Relaxed crystal structures

Cs2AgAlF6 (Fm-3m), relaxed in r2SCAN0:
{"group": "Fm-3m", "cell": {"a": 8.661}, "sites": [["Cs", "8c", 0.25, 0.25, 0.25], ["Ag", "4a", 0, 0, 0], ["Al", "4b", 0.5, 0.5, 0.5], ["F", "24e", 0.2904, 0, 0]]}

Cs2KGaF6 (Fm-3m), relaxed in r2SCAN0:
{"group": "Fm-3m", "cell": {"a": 8.936}, "sites": [["Cs", "8c", 0.25, 0.25, 0.25], ["K", "4a", 0, 0, 0], ["Ga", "4b", 0.5, 0.5, 0.5], ["F", "24e", 0.2884, 0, 0]]}

Cs2SiF6 (Fm-3m), relaxed in r2SCAN0:
{"group": "Fm-3m", "cell": {"a": 8.859}, "sites": [["Cs", "8c", 0.25, 0.25, 0.25], ["Si", "4b", 0.5, 0.5, 0.5], ["F", "24e", 0.3098, 0, 0]]}

HeCs2SiF6 (Fm-3m), relaxed in r2SCAN0:
{"group": "Fm-3m", "cell": {"a": 8.882}, "sites": [["Cs", "8c", 0.25, 0.25, 0.25], ["He", "4a", 0, 0, 0], ["Si", "4b", 0.5, 0.5, 0.5], ["F", "24e", 0.3103, 0, 0]]}

NeCs2SiF6 (Fm-3m), relaxed in r2SCAN0:
{"group": "Fm-3m", "cell": {"a": 8.916}, "sites": [["Cs", "8c", 0.25, 0.25, 0.25], ["Ne", "4a", 0, 0, 0], ["Si", "4b", 0.5, 0.5, 0.5], ["F", "24e", 0.3111, 0, 0]]}

Cs(PF6)He2 (Fm-3m), relaxed in r2SCAN0:
{"group": "Fm-3m", "cell": {"a": 9.2}, "sites": [["He", "8c", 0.25, 0.25, 0.25], ["Cs", "4a", 0, 0, 0], ["P", "4b", 0.5, 0.5, 0.5], ["F", "24e", 0.326, 0, 0]]}

Cs(PF6)Ar2 (Fm-3m), relaxed in r2SCAN0:
{"group": "Fm-3m", "cell": {"a": 9.306}, "sites": [["Ar", "8c", 0.25, 0.25, 0.25], ["Cs", "4a", 0, 0, 0], ["P", "4b", 0.5, 0.5, 0.5], ["F", "24e", 0.3279, 0, 0]]}

Cs(PF6)Ne2 (Fm-3m), relaxed in r2SCAN0:
{"group": "Fm-3m", "cell": {"a": 9.174}, "sites": [["Ne", "8c", 0.25, 0.25, 0.25], ["Cs", "4a", 0, 0, 0], ["P", "4b", 0.5, 0.5, 0.5], ["F", "24e", 0.3255, 0, 0]]}

HeCs2SiF6 (P-3m1), relaxed in r2SCAN0:
{"group": "P-3m1", "cell": {"a": 6.039, "c": 6.862}, "sites": [["Cs", "2d", "1/3", "2/3", 0.7987], ["He", "1b", 0, 0, 0.5], ["Si", "1a", 0, 0, 0], ["F", "6i", 0.1323, 0.8677, 0.1406]]}

HeCs2SiF6 (I4/mmm), relaxed in r2SCAN0:
{"group": "I4/mmm", "cell": {"a": 6.464, "c": 9.911}, "sites": [["Cs", "4d", 0, 0.5, 0.25], ["He", "2b", 0, 0, 0.5], ["Si", "2a", 0, 0, 0], ["F", "4e", 0, 0, 0.1718], ["F", "8i", 0.2594, 0, 0]]}
